Relaxed structures: Fm-3m CsH(100) on Ia-3 Sc2O3(100)

5 cells of CsH(100) on 1 of Sc2O3(100), with [031] along [001]; the film is strained by −1.4% and −1.4% in the plane and +0.1% along its normal. The learned potential PET-MAD placed the film on the substrate, for up to three pairs of terminations. DFT then relaxed up to 6 Å on each side of the interface, with the rest of the substrate held and the rest of the film rigid, and the same atoms of each slab alone.

The interface (30 Cs, 30 H, 96 O and 64 Sc atoms), relaxed in r2SCAN+rVV10:
220
Lattice="9.8413 0 0 0 9.8413 0 0 0 51.84" pbc="T T F"
O 8.388 6.138 6.798
Sc 4.569 7.184 7.988
Sc 9.37 7.322 7.961
Sc 7.641 4.934 8.175
Sc 2.415 0.118 8.316
O 1.343 8.156 8.51
O 3.66 1.528 8.803
O 6.145 6.564 8.78
O 8.879 3.501 8.866
O 3.496 5.941 8.899
O 6.584 0.968 8.995
O 3.908 8.7 9.013
O 8.446 8.693 8.959
O 6.215 3.91 9.257
O 1.175 1.056 9.414
O 8.749 6.106 9.455
Sc 5.095 0.454 10.009
Sc 7.415 2.397 9.969
Sc 5.031 5.153 10.201
Sc 2.434 7.289 10.19
Sc 9.763 9.535 10.249
Sc 2.573 2.319 10.298
Sc 7.355 7.495 10.262
Sc 9.694 4.529 10.359
O 3.891 3.724 11.142
O 1.097 6.072 11.112
O 5.934 8.697 11.141
O 8.801 1.177 11.174
O 1.532 8.728 11.42
O 3.427 1.044 11.509
O 1.197 3.401 11.47
O 6.449 6.015 11.493
O 6.106 1.559 11.57
O 8.313 3.835 11.555
O 3.746 6.428 11.564
O 8.649 8.365 11.654
Sc 7.33 0.061 12.305
Sc 2.495 4.914 12.291
Sc 5.262 7.389 12.636
Sc 4.619 2.433 12.655
Sc 9.478 2.442 12.657
Sc 0.35 7.385 12.655
Sc 7.369 4.925 13.014
Sc 2.473 9.826 12.992
O 1.17 1.522 13.708
O 6.091 3.399 13.708
O 8.671 6.442 13.708
O 3.75 8.32 13.708
O 8.32 1.066 13.812
O 3.399 3.855 13.812
O 1.522 5.987 13.812
O 6.442 8.775 13.812
O 3.855 1.17 14.163
O 8.775 3.75 14.163
O 5.987 6.091 14.163
O 1.066 8.671 14.163
Sc 0 0.351 15.102
Sc 2.46 2.46 15.102
Sc 7.381 2.46 15.102
Sc 4.921 4.57 15.102
Sc 0 5.272 15.102
Sc 2.46 7.381 15.102
Sc 7.381 7.381 15.102
Sc 4.921 9.49 15.102
O 5.987 1.17 16.041
O 1.066 3.75 16.041
O 3.855 6.091 16.041
O 8.775 8.671 16.041
O 1.522 1.066 16.392
O 6.442 3.855 16.392
O 8.32 5.987 16.392
O 3.399 8.775 16.392
O 8.671 1.522 16.497
O 3.75 3.399 16.497
O 1.17 6.442 16.497
O 6.091 8.32 16.497
Sc 7.381 0 17.211
Sc 2.46 4.921 17.211
Sc 0.351 2.46 17.562
Sc 5.272 2.46 17.562
Sc 4.57 7.381 17.562
Sc 9.49 7.381 17.562
Sc 2.46 0 17.914
Sc 7.381 4.921 17.914
O 3.75 1.522 18.628
O 8.671 3.399 18.628
O 6.091 6.442 18.628
O 1.17 8.32 18.628
O 6.442 1.066 18.733
O 1.522 3.855 18.733
O 3.399 5.987 18.733
O 8.32 8.775 18.733
O 1.066 1.17 19.084
O 5.987 3.75 19.084
O 8.775 6.091 19.084
O 3.855 8.671 19.084
Sc 4.921 0.351 20.023
Sc 2.46 2.46 20.023
Sc 7.381 2.46 20.023
Sc 0 4.57 20.023
Sc 4.921 5.272 20.023
Sc 2.46 7.381 20.023
Sc 7.381 7.381 20.023
Sc 0 9.49 20.023
O 8.775 1.17 20.962
O 3.855 3.75 20.962
O 1.066 6.091 20.962
O 5.987 8.671 20.962
O 3.399 1.066 21.313
O 8.32 3.855 21.313
O 6.442 5.987 21.313
O 1.522 8.775 21.313
O 6.091 1.522 21.417
O 1.17 3.399 21.417
O 3.75 6.442 21.417
O 8.671 8.32 21.417
Sc 7.367 0.031 22.112
Sc 2.488 4.899 22.11
Sc 4.559 2.45 22.508
Sc 9.492 2.455 22.481
Sc 0.364 7.398 22.469
Sc 5.236 7.399 22.474
Sc 7.359 4.934 22.849
Sc 2.479 9.812 22.833
O 1.181 1.486 23.49
O 6.077 3.441 23.518
O 1.572 6.005 23.564
O 3.73 8.276 23.569
O 6.401 8.828 23.598
O 8.303 1.096 23.67
O 3.393 3.818 23.674
O 8.681 6.442 23.677
O 3.862 1.133 23.986
O 8.749 3.76 23.99
O 5.971 6.145 24.011
O 1.038 8.653 23.972
Sc 0.203 5.231 24.728
Sc 7.336 7.619 24.809
Sc 0.021 0.297 24.865
Sc 7.339 2.51 24.907
Sc 4.845 4.687 24.947
Sc 2.477 2.346 24.966
Sc 2.479 7.383 25.071
Sc 4.772 9.418 25.073
O 1.103 3.695 25.686
O 8.661 8.822 25.845
O 5.959 1.18 25.863
O 3.605 5.896 25.907
O 1.353 1.065 26.174
O 6.376 3.944 26.17
O 3.307 8.769 26.203
O 0.926 6.343 26.256
O 6.154 8.302 26.273
O 8.422 1.76 26.593
O 3.626 3.196 26.568
Sc 7.299 9.809 26.954
Sc 2.158 4.902 27.06
Sc 0.346 2.411 27.223
Sc 5.37 2.622 27.209
Cs 8.221 5.665 28.014
Cs 1.097 8.597 28.171
O 0.784 3.994 28.318
H 5.797 0.966 28.425
Cs 4.735 7.55 28.474
H 7.807 8.976 28.789
H 2.833 5.606 28.88
H 0.521 1.343 28.952
H 5.676 3.632 28.986
Cs 2.931 2.639 29.718
Cs 7.911 2.136 29.936
Cs 2.021 5.994 31.76
Cs 8.079 8.087 32.001
H 8.892 4.936 32.127
H 5.084 7.116 32.282
H 1.254 8.997 32.26
Cs 5.898 4.25 32.391
Cs 4.23 0.096 32.508
H 7.133 1.173 32.564
H 3.117 3.1 32.584
Cs 0.355 2.071 32.694
H 4.117 0.148 35.541
Cs 7.069 1.132 35.541
H 0.18 2.117 35.541
Cs 3.132 3.101 35.541
H 6.085 4.085 35.541
Cs 9.037 5.069 35.541
H 2.148 6.053 35.541
Cs 5.101 7.037 35.541
H 8.053 8.021 35.541
Cs 1.164 9.005 35.541
Cs 4.117 0.148 38.703
H 7.069 1.132 38.703
Cs 0.18 2.117 38.703
H 3.132 3.101 38.703
Cs 6.085 4.085 38.703
H 9.037 5.069 38.703
Cs 2.148 6.053 38.703
H 5.101 7.037 38.703
Cs 8.053 8.021 38.703
H 1.164 9.005 38.703
H 4.11 0.15 41.884
Cs 7.081 1.124 41.872
H 0.173 2.119 41.884
Cs 3.144 3.092 41.872
H 6.078 4.087 41.884
Cs 9.049 5.061 41.872
H 2.141 6.055 41.884
Cs 5.113 7.029 41.872
H 8.046 8.023 41.884
Cs 1.176 8.997 41.872
Cs 4.117 0.151 45.03
H 7.065 1.139 44.966
Cs 0.18 2.119 45.03
H 3.128 3.107 44.966
Cs 6.085 4.087 45.03
H 9.033 5.076 44.966
Cs 2.148 6.056 45.03
H 5.097 7.044 44.966
Cs 8.053 8.024 45.03
H 1.16 9.012 44.966

The strained slab of Fm-3m CsH(100) alone (30 Cs and 30 H atoms), relaxed in r2SCAN+rVV10:
60
Lattice="9.8413 0 0 0 9.8413 0 0 0 30.24" pbc="T T F"
Cs 7.04 1.125 7.23
Cs 3.11 3.092 7.183
Cs 9.012 5.084 7.191
Cs 5.066 7.026 7.206
Cs 1.133 9.007 7.203
H 4.078 0.133 7.316
H 0.155 2.121 7.303
H 6.071 4.067 7.312
H 2.116 6.035 7.308
H 8.015 8.023 7.308
H 3.108 3.1 10.341
H 9.017 5.08 10.347
H 5.082 7.038 10.349
H 1.136 9.011 10.349
Cs 4.097 0.144 10.408
H 7.042 1.133 10.359
Cs 0.15 2.128 10.381
Cs 6.073 4.089 10.394
Cs 2.135 6.062 10.4
Cs 8.033 8.029 10.399
H 4.116 0.157 13.569
Cs 7.068 1.141 13.569
H 0.179 2.125 13.569
Cs 3.132 3.109 13.569
H 6.084 4.093 13.569
Cs 9.037 5.077 13.569
H 2.148 6.062 13.569
Cs 5.1 7.046 13.569
H 8.052 8.03 13.569
Cs 1.163 9.014 13.569
Cs 4.116 0.157 16.731
H 7.068 1.141 16.731
Cs 0.179 2.125 16.731
H 3.132 3.109 16.731
Cs 6.084 4.093 16.731
H 9.037 5.077 16.731
Cs 2.148 6.062 16.731
H 5.1 7.046 16.731
Cs 8.052 8.03 16.731
H 1.163 9.014 16.731
H 4.109 0.159 19.911
Cs 7.08 1.132 19.9
H 0.172 2.127 19.911
Cs 3.144 3.101 19.9
H 6.077 4.095 19.911
Cs 9.048 5.069 19.9
H 2.141 6.064 19.911
Cs 5.112 7.037 19.9
H 8.045 8.032 19.911
Cs 1.175 9.005 19.9
H 7.064 1.148 22.994
H 3.128 3.116 22.994
H 9.033 5.084 22.994
H 5.096 7.052 22.994
H 1.159 9.021 22.994
Cs 4.116 0.159 23.057
Cs 0.18 2.127 23.057
Cs 6.084 4.096 23.057
Cs 2.148 6.064 23.057
Cs 8.053 8.032 23.057

The interface (30 Cs, 30 H, 96 O and 64 Sc atoms), relaxed in r2SCAN+rVV10:
220
Lattice="9.8413 0 0 0 9.8413 0 0 0 53.76" pbc="T T F"
O 6.272 3.726 7.281
O 8.486 6.121 7.28
Sc 5.436 2.523 8.44
Sc 7.379 4.925 8.397
Sc 9.33 7.316 8.444
Sc 2.461 0.001 8.85
O 3.631 1.706 9.129
O 1.294 8.139 9.127
O 6.395 1.089 9.43
O 8.736 3.509 9.435
O 6.023 6.335 9.434
O 8.369 8.752 9.431
O 1.22 0.989 9.936
O 3.703 8.853 9.937
O 6.046 3.674 9.952
O 8.712 6.167 9.952
Sc 7.507 2.391 10.603
Sc 7.256 7.45 10.604
Sc 5.036 0.363 10.708
Sc 9.727 9.479 10.709
Sc 2.496 2.328 10.802
Sc 9.573 4.614 10.823
Sc 5.191 5.227 10.824
Sc 2.428 7.515 10.803
O 3.816 3.744 11.628
O 1.106 6.099 11.627
O 8.817 1.152 11.686
O 5.946 8.691 11.687
O 1.144 3.413 11.938
O 3.778 6.429 11.938
O 3.425 1.072 12.009
O 1.496 8.77 12.009
O 6.117 1.499 12.137
O 8.262 3.804 12.089
O 6.502 6.04 12.089
O 8.647 8.345 12.137
Sc 7.38 0 12.84
Sc 2.46 4.919 12.755
Sc 9.483 2.446 13.171
Sc 4.604 2.463 13.166
Sc 0.318 7.379 13.166
Sc 5.28 7.397 13.171
Sc 2.46 0 13.54
Sc 7.38 4.921 13.572
O 1.17 1.522 14.231
O 6.091 3.399 14.231
O 8.671 6.442 14.231
O 3.75 8.32 14.231
O 8.32 1.066 14.335
O 3.399 3.855 14.335
O 1.522 5.987 14.335
O 6.442 8.775 14.335
O 3.855 1.17 14.686
O 8.775 3.75 14.686
O 5.987 6.091 14.686
O 1.066 8.671 14.686
Sc 0 0.351 15.625
Sc 2.46 2.46 15.625
Sc 7.381 2.46 15.625
Sc 4.921 4.57 15.625
Sc 0 5.272 15.625
Sc 2.46 7.381 15.625
Sc 7.381 7.381 15.625
Sc 4.921 9.49 15.625
O 5.987 1.17 16.564
O 1.066 3.75 16.564
O 3.855 6.091 16.564
O 8.775 8.671 16.564
O 1.522 1.066 16.915
O 6.442 3.855 16.915
O 8.32 5.987 16.915
O 3.399 8.775 16.915
O 8.671 1.522 17.02
O 3.75 3.399 17.02
O 1.17 6.442 17.02
O 6.091 8.32 17.02
Sc 7.381 0 17.734
Sc 2.46 4.921 17.734
Sc 0.351 2.46 18.085
Sc 5.272 2.46 18.085
Sc 4.57 7.381 18.085
Sc 9.49 7.381 18.085
Sc 2.46 0 18.437
Sc 7.381 4.921 18.437
O 3.75 1.522 19.152
O 8.671 3.399 19.152
O 6.091 6.442 19.152
O 1.17 8.32 19.152
O 6.442 1.066 19.256
O 1.522 3.855 19.256
O 3.399 5.987 19.256
O 8.32 8.775 19.256
O 1.066 1.17 19.607
O 5.987 3.75 19.607
O 8.775 6.091 19.607
O 3.855 8.671 19.607
Sc 4.921 0.351 20.546
Sc 2.46 2.46 20.546
Sc 7.381 2.46 20.546
Sc 0 4.57 20.546
Sc 4.921 5.272 20.546
Sc 2.46 7.381 20.546
Sc 7.381 7.381 20.546
Sc 0 9.49 20.546
O 8.775 1.17 21.485
O 3.855 3.75 21.485
O 1.066 6.091 21.485
O 5.987 8.671 21.485
O 3.399 1.066 21.836
O 8.32 3.855 21.836
O 6.442 5.987 21.836
O 1.522 8.775 21.836
O 6.091 1.522 21.94
O 1.17 3.399 21.94
O 3.75 6.442 21.94
O 8.671 8.32 21.94
Sc 7.381 -0.001 22.62
Sc 2.461 4.921 22.591
Sc 4.568 2.443 23.008
Sc 9.513 2.462 23.012
Sc 0.353 7.398 23.009
Sc 5.25 7.38 23.014
Sc 2.462 9.84 23.348
Sc 7.381 4.921 23.424
O 1.186 1.508 24.047
O 3.739 8.335 24.044
O 3.348 3.825 24.085
O 1.572 6.014 24.084
O 8.337 1.04 24.156
O 6.062 3.414 24.224
O 8.7 6.427 24.226
O 6.427 8.8 24.161
O 3.898 1.152 24.492
O 8.729 3.731 24.543
O 6.035 6.11 24.544
O 1.028 8.689 24.488
Sc 4.68 4.628 25.342
Sc 0.241 5.214 25.343
Sc 7.401 2.276 25.382
Sc 7.363 7.562 25.388
Sc 0.077 0.357 25.498
Sc 2.536 2.412 25.513
Sc 2.389 7.427 25.51
Sc 4.85 9.487 25.504
O 1.131 3.691 26.239
O 3.787 6.148 26.231
O 6.102 1.037 26.368
O 8.671 8.801 26.354
O 1.539 1.07 26.74
O 3.843 3.474 26.733
O 1.078 6.365 26.735
O 3.392 8.763 26.732
O 8.642 1.687 26.908
O 6.138 8.149 26.934
Sc 7.402 0.002 27.476
Sc 2.455 4.919 27.582
Sc 0.557 2.357 27.857
Sc 4.373 7.478 27.86
O 1.549 3.687 28.896
O 3.396 6.131 28.873
Cs 4.216 1.731 29.097
Cs 0.949 8.247 29.09
H 7.347 9.757 29.44
H 0.249 1.232 29.475
H 4.473 8.645 29.493
Cs 6.552 6.879 30.666
Cs 8.632 3.411 30.758
H 5.693 3.936 30.861
H 9.474 6.251 30.985
Cs 2.664 4.886 31.199
Cs 7.731 0.197 33.238
H 6.628 7.15 33.704
H 8.8 3.146 33.758
H 4.789 1.157 33.904
Cs 5.779 4.068 33.928
Cs 3.706 8.168 33.858
H 0.792 9.171 33.933
Cs 1.853 2.138 34.036
Cs 9.656 6.257 33.966
H 2.81 5.176 34.13
H 7.709 0.217 37.04
Cs 4.756 1.201 37.04
H 1.804 2.185 37.04
Cs 8.693 3.169 37.04
H 5.74 4.154 37.04
Cs 2.788 5.138 37.04
H 9.677 6.122 37.04
Cs 6.724 7.106 37.04
H 3.772 8.09 37.04
Cs 0.82 9.074 37.04
Cs 7.709 0.217 40.202
H 4.756 1.201 40.202
Cs 1.804 2.185 40.202
H 8.693 3.169 40.202
Cs 5.74 4.154 40.202
H 2.788 5.138 40.202
Cs 9.677 6.122 40.202
H 6.724 7.106 40.202
Cs 3.772 8.09 40.202
H 0.82 9.074 40.202
H 7.702 0.215 43.382
Cs 4.768 1.21 43.371
H 1.797 2.183 43.382
Cs 8.704 3.178 43.371
H 5.733 4.152 43.382
Cs 2.8 5.146 43.371
H 9.67 6.12 43.382
Cs 6.736 7.114 43.371
H 3.765 8.088 43.382
Cs 0.831 9.083 43.371
Cs 7.709 0.215 46.528
H 4.752 1.194 46.464
Cs 1.804 2.183 46.528
H 8.689 3.163 46.464
Cs 5.74 4.151 46.528
H 2.784 5.131 46.464
Cs 9.677 6.119 46.528
H 6.72 7.099 46.464
Cs 3.772 8.088 46.528
H 0.816 9.068 46.464
